Relaxed structures: amorphous Ti50Nb40W10 oxide

A learned potential made each cell by melting and quenching, and DFT then relaxed it at 0 K.

A cell of the glass, with its volume free (Nb12O69Ti15W3), relaxed in r2SCAN+rVV10:
99
Lattice="10.5987 0 0 0 10.5987 0 0 0 10.5987" pbc="T T T"
O 10.418 4.006 0.182
Ti 8.613 4.871 0.252
O 3.835 0.349 0.364
O 0.707 9.316 0.41
Ti 1.678 5 0.477
O 6.588 1.042 0.594
O 6.62 4.696 0.625
Nb 10.393 2.089 0.703
O 3.39 5.565 0.669
Ti 9.571 8.414 0.668
O 9.21 6.638 0.866
O 4.565 2.807 0.97
Ti 6.414 2.882 1.059
Ti 5.112 5.775 1.169
O 8.034 9.095 1.349
Nb 3.018 1.716 1.416
Nb 4.422 9.01 1.432
O 2.035 3.486 1.676
O 1.025 1.08 1.878
Ti 7.406 0.05 1.961
O 9.115 0.8 2.01
O 5.145 7.423 2.033
O 0.758 5.525 2.105
O 0.021 8.028 2.316
O 2.762 8.944 2.269
O 8.484 4.985 2.375
O 5.388 10.246 2.416
O 10.047 2.942 2.534
O 6.987 2.801 2.774
O 4.986 4.933 2.891
Ti 9.79 6.354 2.863
O 3.524 1.306 3.166
Ti 0.962 3.949 3.303
Ti 10.39 0.845 3.473
O 2.665 6.616 3.711
O 8.216 7.392 3.716
Nb 1.583 8.345 3.674
O 7.057 0.273 3.84
Nb 8.454 3.647 3.803
O 1.039 10.133 3.885
O 10.189 4.849 4.183
Nb 5.12 0.488 4.344
O 0.881 2.197 4.277
Nb 3.916 5.364 4.322
O 2.504 3.934 4.439
O 9.289 9.982 4.386
O 8.995 1.918 4.623
O 10.588 7.431 4.593
O 4.734 9.559 4.961
W 8.919 8.214 5.14
O 7.885 4.433 5.337
Ti 2.329 2.175 5.418
O 4.872 6.444 5.449
Ti 7.977 0.58 5.51
O 2.211 8.586 5.483
O 3.989 1.483 5.695
O 6.352 1.376 5.929
O 4.742 3.981 5.868
O 7.648 9.289 6.1
O 1.489 0.717 6.42
O 8.655 6.887 6.39
O 10.116 9.053 6.709
Ti 1.269 9.442 6.733
O 2.645 5.553 6.821
O 2.412 2.94 7.07
Ti 4.753 5.512 7.109
O 8.87 0.627 7.221
Nb 4.855 2.54 7.305
Nb 8.308 5.137 7.281
O 10.501 5.268 7.332
O 6.555 5.576 7.452
O 8.242 3.268 7.672
O 1.461 7.742 7.881
O 4.282 7.141 8.011
Ti 8.488 9.33 8.036
W 1.408 5.812 8.062
Nb 1.631 1.646 8.326
O 10.556 2.232 8.275
O 4.615 4.074 8.33
O 7.069 8.061 8.276
O 4.934 9.796 8.31
O 3.848 1.466 8.543
O 1.667 10.163 8.551
O 6.268 1.968 8.655
Nb 8.372 1.703 8.773
W 5.455 8.082 9.02
O 7.456 10.526 9.005
O 1.885 4.459 9.214
O 8.553 5.469 9.176
O 9.499 8.617 9.372
Ti 5.334 0.454 9.557
Nb 1.695 8.572 9.72
O 1.16 6.637 9.983
O 9.594 0.899 10.089
O 5.699 6.756 10.231
O 1.619 1.874 10.29
O 3.456 8.371 10.263
O 5.741 9.308 10.534
O 8.224 2.939 10.597

A cell of the glass, with its volume free (Nb12O69Ti15W3), relaxed in r2SCAN+rVV10:
99
Lattice="10.9996 0 0 0 10.9996 0 0 0 10.9996" pbc="T T T"
O 6.884 4.187 0.131
O 8.918 5.894 0.141
O 3.189 7.714 0.26
O 5.977 0.212 0.508
O 9.21 1.737 0.647
O 8.63 8.532 0.578
Nb 1.786 9.235 0.558
O 0.488 10.713 0.573
Nb 10.418 6.814 0.999
O 4.68 3.074 1.546
Nb 7.706 5.218 1.504
Nb 4.727 7.405 1.459
O 0.54 5.531 1.585
Ti 1.213 3.786 1.704
O 3.912 0.593 1.843
O 6.372 6.335 1.973
O 5.145 9.11 2.022
O 1.794 1.97 2.251
O 2.187 9.269 2.338
Nb 5.679 0.001 2.423
Ti 8.968 2.183 2.368
O 7.549 0.732 2.489
O 10.646 3.07 2.49
O 9.041 6.33 2.537
O 7.914 3.687 2.635
O 3.954 6.401 2.748
O 10.942 7.862 2.668
Nb 3.614 2.386 3.013
O 2.561 4.163 2.951
O 8.824 9.02 3.4
O 9.759 0.998 3.616
O 5.304 1.497 3.709
Ti 0.635 1.725 3.838
Nb 1.444 8.485 3.999
O 6.408 10.118 4.035
Nb 8.216 10.58 4.016
O 2.085 6.862 4.173
Nb 9.54 7.213 4.189
O 4.489 3.708 4.341
Ti 3.42 5.41 4.369
O 2.711 1.383 4.52
O 10.552 5.749 4.688
O 0.727 10.983 4.78
O 2.782 9.398 4.908
O 0.531 2.955 5.028
O 7.896 6.911 5.097
Ti 5.87 2.724 5.196
O 10.841 8.483 5.211
O 7.46 1.54 5.309
O 4.878 6.163 5.304
O 2.168 4.945 5.677
O 8.872 10.235 5.809
O 6.696 4.236 5.928
Ti 2.597 10.986 5.865
Ti 0.401 4.665 5.979
Ti 10.833 10.316 6.191
Nb 6.428 6.474 6.326
O 9.507 3.699 6.362
O 4.376 10.493 6.432
O 5.03 2.224 6.67
Ti 8.218 0.825 6.796
O 6.155 8.219 6.85
O 10.187 0.966 6.996
O 1.333 10.131 7.084
O 10.693 6.04 7.245
Ti 8.021 3.95 7.294
O 2.723 1.28 7.366
O 7.015 10.743 7.544
O 7.801 5.796 7.642
O 0.699 3.782 7.822
Nb 5.398 9.826 7.762
O 8.226 2.186 8.033
Ti 10.275 2.623 8.051
O 5.166 6.109 8.072
W 4.011 2.184 8.266
O 3.092 3.682 8.435
O 4.154 8.527 8.65
Ti 9.693 5.978 8.659
O 9.278 4.151 8.838
O 4.75 0.369 8.929
O 9.049 7.835 8.855
O 5.64 3.08 8.998
O 2.526 6.24 8.993
Ti 1.519 4.713 9.344
W 4.225 6.858 9.375
O 0.031 1.814 9.498
O 6.594 9.258 9.588
O 9.219 10.6 9.613
O 0.101 5.774 9.904
W 8.309 9.046 9.934
O 3.752 2.101 10.315
O 2.943 10.244 10.512
O 4.139 5.149 10.616
O 5.564 7.14 10.644
Ti 10.304 0.704 10.67
Ti 4.292 0.417 10.829
Nb 5.127 3.651 10.764
O 1.613 3.799 10.923
O 0.389 8.105 10.964

A cell of the glass, with its volume free (Nb12O69Ti15W3), relaxed in r2SCAN+rVV10:
99
Lattice="10.9195 0 0 0 10.9195 0 0 0 10.9195" pbc="T T T"
O 1.966 3.706 0.04
O 1.165 8.682 0.093
O 3.076 6.061 0.239
O 3.2 0.87 0.442
O 5.746 5.951 0.42
O 5.702 10.778 0.402
Nb 7.361 10.121 0.65
O 4.424 3.43 0.699
Ti 2.969 7.931 0.815
O 10.724 4.987 1.032
W 1.6 5.095 1.129
Nb 3.002 2.378 1.468
O 10.83 10.343 1.645
O 8.317 0.606 1.699
Nb 10.303 1.284 1.737
Ti 9.234 5.999 1.819
O 1.429 6.913 1.765
O 4.49 7.804 1.823
O 1.075 2.008 1.914
O 9.815 7.697 1.881
Ti 5.818 6.381 2.236
Nb 0.483 8.677 2.333
O 2.466 8.98 2.39
O 7.578 5.973 2.519
O 7.339 9.426 2.463
O 2.313 4.348 2.595
O 9.448 2.767 2.712
O 4.791 5.197 2.957
O 3.655 1.76 3.068
O 9.9 5.311 3.49
O 4.606 10.158 3.53
Ti 7.97 10.779 3.519
Ti 3.912 8.41 3.631
O 9.771 0.362 3.75
O 1.664 0.288 3.835
O 5.781 7.601 3.824
O 6.832 1.183 4.093
O 3.163 6.771 4.185
O 0.369 8.603 4.177
Ti 3.493 0.338 4.329
Nb 9.391 3.734 4.305
Ti 3.573 5.021 4.418
O 4.957 3.538 4.616
Ti 0.311 0.643 4.862
O 7.685 3.503 4.943
O 10.6 2.401 5.127
O 2.108 3.885 5.104
O 8.155 9.549 5.081
Ti 6.914 7.823 5.185
O 2.851 9.297 5.162
W 6.03 2.324 5.346
O 8.719 6.944 5.383
O 4.598 1.172 5.587
Ti 1.313 8.651 5.909
O 5.727 9.043 5.938
O 10.377 4.563 6.067
O 0.13 10.34 6.191
O 1.77 1.406 6.276
O 3.875 5.339 6.287
O 6.251 6.561 6.344
O 1.205 6.807 6.281
Nb 1.053 3.272 6.424
Nb 9.965 6.405 6.576
Ti 8.952 9.537 6.764
O 6.812 1.545 6.906
O 5.865 3.68 6.921
O 10.341 8.262 7.173
Ti 5.326 5.379 7.51
O 8.936 0.244 7.559
O 3.88 7.564 7.6
O 1.619 4.423 7.74
Ti 2.514 6.112 7.709
Nb 5.542 8.399 7.684
O 7.702 8.627 7.673
O 1.732 9.291 7.734
Ti 1.358 0.275 7.792
O 0.087 1.88 8.106
O 8.972 6.055 8.072
Nb 6.518 2.587 8.504
O 5.316 9.963 8.63
O 2.839 0.557 8.747
O 3.866 5.31 8.789
O 6.211 6.839 8.789
O 1.376 6.889 8.93
O 8.378 2.477 9.002
W 9.59 1.075 9.125
O 0.084 10.544 9.14
O 6.048 4.298 9.242
Nb 0.514 8.554 9.301
O 5.318 1.584 9.38
Nb 8.026 7.026 9.613
O 9.705 8.056 9.692
Nb 4.187 10.836 9.967
O 8.457 10.839 10.085
O 3.609 9.114 10.443
Ti 4.652 4.871 10.519
O 7.331 8.415 10.743
O 10.206 1.682 10.813
O 8.466 5.857 10.899

A cell of the glass, with its volume free (Nb12O69Ti15W3), relaxed in r2SCAN+rVV10:
99
Lattice="10.8468 0 0 0 10.8468 0 0 0 10.8468" pbc="T T T"
O 3.334 2.689 0.089
Nb 4.947 3.684 0.297
O 0.942 6.808 0.34
O 4.412 8.166 0.385
O 6.639 7.265 0.499
Nb 2.869 9.418 0.55
Ti 7.94 1.768 0.834
O 5.974 2.126 0.802
O 3.65 5.285 0.891
O 0.952 10.078 0.92
O 9.195 0.366 0.985
O 6.56 10.183 1.036
O 3.752 0.194 1.111
O 8.853 3.232 1.21
O 6.037 4.914 1.185
Ti 5.116 6.592 1.322
W 9.908 7.042 1.261
O 9.068 8.669 1.324
Nb 1.785 4.971 1.687
O 10.639 5.239 1.82
O 8.473 6.242 2.144
O 2.576 8.509 2.081
Nb 5.263 0.546 2.17
O 1.918 3.419 2.405
Ti 8.322 9.96 2.484
Ti 8.889 4.5 2.57
O 0.113 7.749 2.65
O 7.407 1.001 2.655
O 5.03 7.069 3.066
O 2.325 6.142 3.286
O 7.133 8.838 3.34
O 5.061 1.934 3.43
O 7.423 3.76 3.368
O 4.88 10.039 3.361
Nb 1.601 8.035 3.753
O 9.554 10.114 3.778
O 10.013 4.357 4.083
O 4.241 4.351 4.198
O 1.533 9.883 4.312
O 0.267 1.686 4.407
Nb 7.145 2.159 4.386
Ti 3.868 6.02 4.516
Nb 5.603 8.573 4.463
O 3.401 8.273 4.66
Ti 0.002 0.036 4.953
O 7.047 0.279 5.013
Ti 3.774 2.69 5.064
O 3.39 0.9 5.204
O 8.687 2.567 5.269
O 0.686 7.339 5.284
O 1.979 3.225 5.398
Nb 10.622 3.272 5.412
O 5.346 6.843 5.459
O 5.928 2.714 5.767
Ti 3.006 10.053 5.755
O 7.09 8.391 5.861
O 2.845 5.863 6.096
O 4.879 9.669 6.119
O 9.526 0.36 6.199
Nb 8.033 10.14 6.309
O 0.395 4.684 6.533
O 1.075 10.643 6.597
O 3.961 3.44 6.84
Ti 1.435 6.959 6.902
O 9.322 8.832 7.037
Ti 2.218 4.234 7.062
O 2.274 8.526 7.12
O 5.914 5.154 7.203
Nb 6.446 6.985 7.188
O 10.162 2.463 7.375
W 5.847 3.339 7.602
O 3.28 10.78 7.678
O 7.049 10.583 7.759
O 7.656 3.284 7.881
O 8.14 6.693 7.864
Ti 5.131 10.681 7.94
O 5.383 1.661 8.185
O 0.129 7.178 8.283
O 1.934 2.932 8.357
O 1.93 5.61 8.413
Nb 1.576 10.043 8.369
O 5.688 7.858 8.563
Ti 9.278 8.011 8.581
W 9.346 2.862 8.887
O 10.589 9.817 9.234
O 9.865 4.509 9.25
O 5.348 3.969 9.36
O 7.982 8.946 9.623
O 5.035 10.145 9.616
Ti 0.522 5.847 9.677
O 2.302 8.831 9.67
O 1.693 0.575 9.762
O 8.087 1.817 9.835
Ti 1.761 2.539 10.028
O 10.611 2.029 10.058
O 9.537 6.79 10.322
Nb 6.33 8.873 10.445
O 1.246 4.292 10.642
Ti 10.699 0.063 10.707

A cell of the glass, with its volume free (Nb12O69Ti15W3), relaxed in r2SCAN+rVV10:
99
Lattice="10.8043 0 0 0 10.8043 0 0 0 10.8043" pbc="T T T"
Nb 2.818 3.258 0.05
Nb 8.048 8.916 0.133
O 3.713 6.752 0.227
O 5.935 9.047 0.217
O 9.822 8.598 0.316
O 0.899 10.568 0.519
O 5.496 1.027 0.596
O 8.716 4.699 0.677
O 7.569 7.128 0.855
Nb 5.468 7.228 0.901
O 0.143 2.798 1.011
Ti 2.182 6.221 0.958
Nb 8.989 2.844 1.159
O 1.613 8.124 1.385
Ti 0.863 1.23 1.582
O 2.663 1.964 1.647
O 2.981 4.409 1.665
O 9.557 0.921 1.881
O 7.816 9.674 1.93
O 5.607 5.738 2.151
O 7.532 2.617 2.31
O 4.841 8.043 2.436
O 0.333 6.157 2.647
O 2.835 6.601 2.883
Ti 3.499 3.13 3.12
Nb 8.968 10.421 3.112
O 9.697 3.873 3.159
Nb 1.162 8.065 3.236
O 10.4 9.162 3.205
O 5.057 2.277 3.303
O 0.713 0.916 3.42
W 4.56 6.412 3.588
O 2.474 9.163 3.844
Ti 6.734 2.356 3.963
O 4.239 4.708 4.07
W 10.383 5.198 4.059
O 9.052 6.651 4.229
O 7.908 0.813 4.253
O 6.396 6.938 4.301
O 5.532 9.99 4.331
O 2.508 2.677 4.505
O 8.029 9.249 4.608
O 0.998 4.523 4.843
O 7.119 3.854 4.935
O 1.036 7.134 4.979
O 3.067 0.318 5.09
O 4.055 7.456 5.078
Ti 3.966 9.514 5.071
Nb 1.307 0.8 5.175
W 7.822 7.498 5.267
Ti 6.7 10.5 5.634
O 6.152 1.532 5.762
O 9.456 4.782 5.837
O 0.074 10.293 5.759
Ti 2.194 3.694 6.227
O 0.717 2.231 6.262
Ti 2.323 6.979 6.257
O 2.997 5.288 6.391
O 6.544 8.649 6.442
O 9.242 8.092 6.55
Nb 7.86 4.296 6.616
O 7.382 6.288 6.668
O 2.902 8.781 6.692
O 4.822 10.562 6.702
O 3.383 2.54 7.047
Ti 9.834 9.632 7.154
O 8.285 10.669 7.164
Ti 5.085 1.834 7.288
O 5.765 3.624 7.309
O 8.479 2.696 7.392
O 1.913 0.356 7.602
O 1.25 6.753 7.695
O 1.117 3.923 7.951
O 4.998 6.344 8.029
Ti 6.197 7.752 8.016
Nb 3.35 10.012 8.1
Ti 0.987 1.888 8.196
O 10.267 1.06 8.551
Ti 8.391 1.329 8.576
O 6.46 1.359 8.593
O 7.404 4.719 8.686
O 5.146 9.039 8.698
O 10.759 9.201 8.726
Ti 5.446 4.767 8.786
Ti 0.702 5.554 8.906
O 4.185 0.734 8.988
O 9.72 5.725 9.132
O 7.676 7.727 9.218
O 2.623 9.183 9.611
O 4.301 3.648 9.805
O 1.813 2.045 9.851
O 7.793 10.499 9.902
Nb 5.75 0.056 10.019
Nb 8.083 5.813 10.141
O 8.506 2.223 10.303
O 1.036 6.935 10.286
Nb 0.856 8.904 10.347
O 1.722 4.746 10.411
O 6.075 5.692 10.365

A cell of the glass, with its volume free (Nb12O69Ti15W3), relaxed in r2SCAN+rVV10:
99
Lattice="11.0648 0 0 0 11.0648 0 0 0 11.0648" pbc="T T T"
O 2.284 0.973 0.111
W 4.362 1.397 0.053
Ti 9.269 4.512 0.286
O 8.341 3.03 0.378
O 6.001 1.98 0.508
O 1.06 9.008 0.605
O 1.076 6.059 0.884
O 7.7 8.313 0.878
O 8.081 5.718 1.28
O 8.124 0.349 1.548
O 0.168 0.641 1.496
Ti 7.495 2.088 1.708
O 3.945 1.311 1.857
O 10.185 4.496 2.025
O 5.468 9.874 2.039
Nb 1.997 1.3 2.109
Ti 7.299 6.962 2.134
O 1.659 3.013 2.402
Ti 9.618 0.279 2.538
O 10.064 9.607 2.501
Ti 0.458 5.703 2.566
O 5.658 6.119 2.638
Nb 0.832 8.955 2.555
O 9.233 2.203 2.748
O 2.27 10.296 2.685
O 10.518 7.255 2.949
O 7.26 3.815 3.043
O 1.851 7.456 3.032
O 6.256 1.476 3.082
W 5.796 10.838 3.42
O 4.171 3.385 3.476
Ti 9.088 3.815 3.55
Nb 5.524 4.622 3.746
O 1.852 5.171 3.681
O 8.099 6.992 3.796
O 2.379 1.303 4.085
O 7.273 10.116 4.219
O 10.301 5.172 4.345
O 9.644 0.4 4.506
O 0.746 9.655 4.459
Nb 2.51 3.502 4.628
O 4.42 10.775 4.562
Ti 2.238 6.74 4.831
Nb 9.722 7.15 4.821
O 3.23 8.444 4.786
Nb 2.348 10.514 4.784
O 0.64 2.911 4.933
O 3.933 5.372 4.997
O 9.333 3.099 5.248
O 0.518 7.209 5.33
O 6.363 4.694 5.424
O 9.162 8.776 5.735
O 7.191 1.444 5.913
Nb 10.591 1.49 5.852
Nb 8.286 10.428 5.905
Ti 10.704 4.408 6.145
O 1.502 4.923 6.079
O 1.166 0.567 6.2
O 3.196 2.889 6.213
O 5.346 7.313 6.195
O 9.26 5.958 6.369
Ti 3.907 8.371 6.548
Ti 5.165 5.567 6.605
O 2.909 10.047 6.585
O 2.672 7.117 6.812
O 9.46 0.371 7.009
O 6.838 10.112 7.012
O 10.672 2.767 7.302
W 6.963 2.447 7.373
O 5.379 3.289 7.475
O 8.189 3.702 7.675
Ti 2.427 0.335 7.839
O 3.723 5.072 7.757
Ti 1.811 5.742 7.934
O 4.205 0.708 8.036
O 11.004 5.058 7.981
O 6.493 5.816 7.961
Ti 3.485 3.198 8.14
Nb 8.289 5.914 8.136
O 4.668 9.039 8.222
O 1.947 2.052 8.321
Nb 5.735 10.447 8.63
O 6.858 1.249 8.682
O 8.464 7.728 8.684
Ti 0.415 3.313 8.994
O 2.044 4.255 9.078
O 1.552 10.445 9.13
O 1.488 7.04 9.162
O 10.91 1.519 9.748
O 7.087 9.758 9.723
O 8.569 5.266 9.795
O 4.044 2.734 9.945
Nb 8.597 8.719 10.372
O 9.902 10.097 10.44
O 4.778 10.888 10.424
Nb 0.477 0.067 10.538
O 10.812 3.994 10.477
O 10.027 7.389 10.728
Ti 0.733 7.363 10.773
